Relaxed structures: Pb(001) on TaN-ended Ta2N(−12−11) (ε-Fe2N structure)

The metal film is strained to fit the substrate, and the learned potential PET-MAD placed it. DFT then relaxed the substrate's upper half and the film's two nearest planes, with the rest of the film rigid.

The strained film alone (32 Pb atoms), relaxed in r2SCAN+rVV10:
32
Lattice="7.2167 0 0 -2.8489 14.1494 0 0 0 29.2184" pbc="T T F"
Pb 2.362 10.479 15.821
Pb -1.05 10.664 15.881
Pb 0.757 13.812 16.148
Pb 3.953 3.418 16.155
Pb 0.294 3.535 16.197
Pb 0.491 7.179 16.182
Pb 4.122 7.279 16.182
Pb -2.626 14.027 16.203
Pb 2.08 1.725 18.348
Pb 2.264 5.301 18.331
Pb 5.63 1.704 18.392
Pb 5.776 5.255 18.373
Pb 2.712 12.371 18.403
Pb 2.33 8.739 18.502
Pb -1.262 8.75 18.491
Pb -0.976 12.403 18.555
Pb 0.34 3.5 20.969
Pb 3.948 3.5 20.969
Pb 0.53 7.037 20.969
Pb 4.138 7.037 20.969
Pb 0.72 10.574 20.969
Pb 4.328 10.574 20.969
Pb -2.699 14.112 20.969
Pb 0.91 14.112 20.969
Pb 2.049 1.731 23.446
Pb 5.658 1.731 23.446
Pb 2.239 5.268 23.446
Pb 5.848 5.268 23.446
Pb -1.179 8.806 23.446
Pb 2.429 8.806 23.446
Pb -0.989 12.343 23.446
Pb 2.619 12.343 23.446

The substrate's slab alone (24 N and 48 Ta atoms), relaxed in r2SCAN+rVV10:
72
Lattice="7.2167 0 0 -2.8489 14.1494 0 0 0 29.2184" pbc="T T F"
N 6.69 0.43 5.5
N 5.266 7.505 5.5
N -0.261 4.167 6.297
Ta -0.525 6.339 6.347
N 1.656 6.509 6.298
N -1.685 11.241 6.297
Ta -1.95 13.413 6.347
N 0.232 13.583 6.298
Ta 2.795 1.505 6.499
Ta 4.869 4.039 6.504
Ta 1.37 8.58 6.499
Ta 3.445 11.113 6.504
Ta -0.062 2.023 6.606
Ta 3.796 6.739 6.606
Ta -1.487 9.098 6.606
Ta 2.372 13.814 6.606
Ta 1.805 4.431 6.736
Ta 0.38 11.505 6.736
N 3.317 3.191 7.622
N 1.892 10.266 7.622
Ta 4.836 1.95 8.574
Ta -0.414 4.303 8.619
Ta 1.492 6.631 8.619
Ta 3.411 9.024 8.574
Ta -1.838 11.378 8.619
Ta 0.067 13.706 8.619
N -0.253 2.177 8.788
N 3.608 6.893 8.788
N -1.678 9.251 8.788
N 2.184 13.968 8.788
Ta 7.17 0.038 8.975
Ta 1.884 2.397 8.974
Ta 3.814 4.754 8.974
Ta 5.746 7.113 8.975
Ta 0.46 9.472 8.974
Ta 2.39 11.829 8.974
N 0.001 5.907 9.959
N -1.424 12.982 9.959
Ta -0.457 2.344 10.932
Ta 1.467 4.707 10.914
Ta 3.403 7.059 10.931
Ta -1.881 9.418 10.932
Ta 0.042 11.781 10.914
Ta 1.978 14.133 10.931
N 1.685 2.59 11.16
N 3.584 4.91 11.16
N 0.261 9.665 11.16
N 2.16 11.985 11.16
Ta 1.853 0.436 11.288
Ta 3.825 2.776 11.315
Ta 5.729 5.171 11.288
Ta 0.428 7.511 11.288
Ta 2.401 9.85 11.315
Ta 4.305 12.246 11.288
N 5.332 1.541 12.314
N 3.908 8.616 12.314
Ta 6.848 0.3 13.18
Ta 1.475 2.693 13.248
Ta 3.443 5.096 13.248
Ta 5.424 7.375 13.18
Ta 0.051 9.767 13.248
Ta 2.018 12.17 13.248
Ta 3.791 0.716 13.467
Ta 5.837 3.216 13.465
Ta 0.529 5.474 13.455
Ta 2.366 7.79 13.467
Ta 4.413 10.291 13.465
Ta -0.896 12.549 13.455
N 1.712 0.566 13.633
N 5.575 5.284 13.633
N 0.287 7.64 13.633
N 4.15 12.359 13.633

The strained film alone (32 Pb atoms), relaxed in r2SCAN+rVV10:
32
Lattice="7.2167 0 0 -2.8489 14.1494 0 0 0 29.2184" pbc="T T F"
Pb 2.866 0.713 15.972
Pb 6.474 0.713 15.972
Pb -0.552 4.25 15.972
Pb 3.056 4.25 15.972
Pb -0.363 7.787 15.972
Pb 3.246 7.787 15.972
Pb -0.173 11.325 15.972
Pb 3.436 11.325 15.972
Pb 1.156 2.481 18.197
Pb 4.764 2.481 18.197
Pb 1.346 6.018 18.197
Pb 4.954 6.018 18.197
Pb 1.536 9.555 18.197
Pb 5.144 9.555 18.197
Pb -1.883 13.093 18.197
Pb 1.726 13.093 18.197
Pb 2.866 0.717 20.783
Pb 6.474 0.717 20.783
Pb -0.552 4.254 20.783
Pb 3.056 4.254 20.783
Pb -0.362 7.791 20.783
Pb 3.246 7.791 20.783
Pb -0.173 11.329 20.783
Pb 3.436 11.329 20.783
Pb 1.157 2.485 23.259
Pb 4.765 2.485 23.259
Pb 1.347 6.023 23.259
Pb 4.955 6.023 23.259
Pb 1.537 9.56 23.259
Pb 5.145 9.56 23.259
Pb -1.882 13.098 23.259
Pb 1.727 13.098 23.259
